Relaxed point defects in C6H4B2N2SeCl6 (C2/c)

Each is one defect in a periodic cell, named by the atoms that it adds and removes. Nearby atoms may have rearranged, and its site needn't be the most stable one. Unless it was free, the lattice is the bulk crystal's, which may come from another functional.

As in place of one Se atom (AsB8C24Cl24H16N8Se3, charge -1), relaxed in r2SCAN+rVV10:
84
Lattice="1.4527 5.7457 7.7883 -1.4527 5.7457 -7.7883 -14.7851 0 -0.0784" pbc="T T T"
Cl -7.722 5.662 -6.306
C -1.553 4.635 -6.152
H -1.724 6.763 -6.113
C -2.247 5.819 -6.002
Se -10.331 6.648 -5.888
C -3.621 5.821 -5.707
C -4.32 4.64 -5.555
H -4.141 6.767 -5.596
Cl -12.941 5.663 -5.466
B -13.024 7.526 -5.374
H -5.377 4.643 -5.326
Cl -10.099 3.418 -4.193
Cl -13.539 8.085 -3.712
Cl -9.683 9.059 -2.783
Cl -2.314 3.337 -2.735
B -10.626 3.974 -2.531
H -3.441 6.81 -2.514
Cl -10.684 5.837 -2.424
N -12.096 3.53 -2.261
H -4.705 4.7 -2.252
C -4.497 6.812 -2.277
C -12.606 2.291 -2.171
N -4.673 9.26 -2.234
C -5.21 5.653 -2.129
C -5.192 8.029 -2.122
Se -13.331 4.842 -2.002
C -14.015 2.283 -1.875
N -14.537 3.514 -1.764
C -6.601 5.661 -1.827
C -6.601 8.037 -1.825
H -7.117 4.711 -1.726
C -7.305 6.826 -1.67
N -7.109 9.277 -1.738
Cl -1.13 5.822 -1.464
B -8.578 9.725 -1.469
H -0.981 1.064 -1.402
B -1.231 3.948 -1.401
H -8.363 6.829 -1.443
Cl -9.526 3.316 -1.208
Cl -2.114 9.088 -1.18
Cl -5.674 2.329 -0.284
Cl -13.054 8.155 -0.342
Cl -1.731 3.361 0.249
Cl -9.102 9.176 0.196
Cl -12.659 2.428 1.089
Cl -5.3 8.214 1.143
B -13.598 7.543 1.325
H -13.827 10.379 1.328
B -6.187 1.778 1.38
H -6.417 4.681 1.369
Cl -13.491 5.672 1.354
C -7.476 4.677 1.59
H -7.664 6.788 1.64
N -7.661 2.229 1.651
C -8.174 3.463 1.748
C -8.183 5.84 1.747
N -0.262 7.909 1.683
C -0.791 9.171 1.788
As -1.49 6.591 1.936
C -9.583 3.463 2.047
C -9.575 5.84 2.046
N -10.097 2.229 2.144
C -2.181 9.173 2.082
C -10.282 4.677 2.203
H -10.094 6.789 2.151
N -2.713 7.913 2.188
H -11.341 4.682 2.424
Cl -4.278 5.686 2.44
B -4.164 7.556 2.474
Cl -12.452 8.215 2.642
Cl -5.097 2.431 2.702
Cl -1.234 3.35 3.625
Cl -4.71 8.179 4.136
H -9.391 6.828 5.239
B -1.741 3.947 5.27
Cl -1.834 5.822 5.325
H -10.636 4.711 5.527
C -10.449 6.825 5.465
C -11.152 5.66 5.627
Se -4.425 4.847 5.785
C -12.543 5.653 5.927
H -13.048 4.7 6.053
C -13.257 6.812 6.072
Cl -7.068 5.842 6.206

As in place of one Se atom (AsB8C24Cl24H16N8Se3, charge +1), loosely relaxed in r2SCAN+rVV10:
84
Lattice="1.4527 5.7457 7.7883 -1.4527 5.7457 -7.7883 -14.7851 0 -0.0784" pbc="T T T"
H -15.395 5.23 -6.531
Cl -7.715 5.706 -6.187
C -1.635 5.074 -6.135
Se -10.338 6.737 -5.961
C -2.453 6.118 -5.84
Cl -13.019 5.805 -5.689
C -3.828 5.923 -5.44
C -4.39 4.691 -5.341
H -4.425 6.803 -5.222
H -5.423 4.551 -5.047
Cl -9.934 3.213 -4.229
Cl -13.48 8.127 -3.768
Cl -2.27 3.149 -2.946
Cl -9.743 8.977 -2.749
B -10.512 3.816 -2.615
Cl -10.613 5.692 -2.599
N -12.005 3.387 -2.394
B -3.263 9.55 -2.375
C -12.55 2.171 -2.254
Se -13.211 4.734 -2.299
H -3.492 6.662 -2.23
Cl -1.045 5.789 -2.091
C -4.559 6.679 -2.051
N -4.722 9.126 -2.069
C -13.975 2.209 -2.025
N -14.474 3.453 -2.031
H -4.782 4.566 -1.976
C -5.254 7.903 -1.953
C -5.286 5.527 -1.91
B -1.151 3.953 -1.734
C -6.69 5.547 -1.671
C -6.675 7.922 -1.709
N -7.181 9.163 -1.661
H -7.215 4.603 -1.571
C -7.392 6.718 -1.557
H -8.457 6.734 -1.364
B -8.65 9.646 -1.436
Cl -9.503 3.221 -1.213
Cl -2.127 9.033 -0.993
Cl -12.859 7.645 -0.447
Cl -5.589 2.312 -0.214
Cl -1.645 3.613 -0.005
Cl -9.199 9.165 0.241
Cl -12.714 2.687 1.077
B -13.458 8.179 1.077
As -1.363 6.832 1.181
Cl -5.161 8.112 1.247
N -0.105 8.408 1.342
B -6.159 1.821 1.453
H -6.336 4.726 1.468
N -7.637 2.295 1.665
C -7.404 4.741 1.651
H -7.572 6.856 1.707
C -0.721 9.509 1.703
C -8.134 3.538 1.756
C -8.101 5.912 1.784
H -0.622 1.385 1.861
N -10.097 2.335 2.036
C -9.557 3.561 1.984
C -9.504 5.934 2.02
C -10.242 4.786 2.126
Cl -3.59 5.622 2.117
H -9.993 6.897 2.117
N -2.519 8.052 2.143
C -2.136 9.302 2.128
B -11.58 1.925 2.301
H -11.31 4.797 2.305
B -3.93 7.464 2.438
Cl -12.379 8.411 2.42
Cl -0.068 5.778 2.561
Cl -5.107 2.524 2.787
Cl -1.273 3.034 3.859
Cl -4.434 7.793 4.155
H -9.347 6.654 5.281
Cl -1.846 5.656 5.374
C -10.414 6.685 5.465
H -10.655 4.579 5.57
C -11.152 5.542 5.631
Se -4.486 4.719 5.876
C -12.557 5.581 5.87
C -13.25 6.76 5.948
H -13.098 4.645 5.977
Cl -7.063 5.762 6.199
H 0.467 6.788 6.201

As in place of one Se atom (AsB8C24Cl24H16N8Se3, atomic moments summing to 0.6 μB), loosely relaxed in r2SCAN+rVV10:
84
Lattice="1.4527 5.7457 7.7883 -1.4527 5.7457 -7.7883 -14.7851 0 -0.0784" pbc="T T T"
Cl -7.718 5.648 -6.381
C -1.526 4.563 -6.137
H -1.721 6.679 -6.11
C -2.233 5.727 -6
Se -10.329 6.633 -5.89
C -3.636 5.729 -5.71
C -4.347 4.567 -5.572
H -4.146 6.682 -5.601
H -5.408 4.571 -5.359
Cl -12.951 5.651 -5.393
B -13.016 7.514 -5.331
Cl -10.148 3.493 -4.167
Cl -13.53 8.105 -3.677
Cl -9.678 9.116 -2.8
Cl -2.285 3.494 -2.695
B -10.642 4.041 -2.494
H -3.419 6.844 -2.53
Cl -10.722 5.903 -2.367
N -4.661 9.314 -2.371
C -4.476 6.858 -2.298
N -12.113 3.59 -2.197
H -4.682 4.749 -2.175
C -5.169 8.083 -2.195
C -12.624 2.352 -2.126
C -5.19 5.706 -2.099
Se -13.315 4.903 -1.858
C -6.575 8.096 -1.876
C -14.03 2.34 -1.809
C -6.581 5.72 -1.8
N -7.086 9.333 -1.81
H -7.097 4.774 -1.665
C -7.28 6.891 -1.676
N -14.54 3.571 -1.638
B -8.557 9.788 -1.512
H -0.995 1.102 -1.39
H -8.337 6.906 -1.44
B -1.239 3.965 -1.261
Cl -9.525 3.374 -1.2
Cl -2.141 9.26 -1.215
Cl -1.212 5.852 -1.102
Cl -5.676 2.348 -0.321
Cl -13.01 8.002 -0.256
Cl -9.051 9.248 0.162
Cl -1.798 3.207 0.291
Cl -12.669 2.391 1.127
Cl -5.291 8.207 1.066
B -6.191 1.764 1.335
H -6.425 4.66 1.327
B -13.556 7.471 1.423
H -13.798 10.309 1.36
N -7.661 2.212 1.628
C -7.48 4.661 1.568
Cl -13.529 5.604 1.579
H -7.667 6.775 1.62
C -8.174 3.446 1.735
C -8.182 5.826 1.733
N -0.245 7.855 1.738
C -0.766 9.088 1.805
As -1.489 6.478 1.932
C -9.579 3.447 2.055
C -9.57 5.826 2.053
N -2.728 7.858 2.132
C -2.203 9.091 2.064
N -10.092 2.213 2.163
C -10.273 4.663 2.22
Cl -4.241 5.611 2.224
H -10.083 6.777 2.166
B -4.203 7.479 2.368
H -11.328 4.665 2.461
Cl -5.083 2.392 2.661
Cl -12.463 8.199 2.721
Cl -1.146 3.185 3.586
Cl -4.743 8.019 4.046
Cl -1.747 5.846 4.94
B -1.722 3.959 5.122
H -9.409 6.906 5.232
H -10.648 4.776 5.464
C -10.466 6.892 5.468
Se -4.434 4.901 5.628
C -11.165 5.722 5.596
C -12.556 5.708 5.896
H -13.064 4.752 5.975
Cl -7.019 5.903 6.142
C -13.27 6.861 6.089
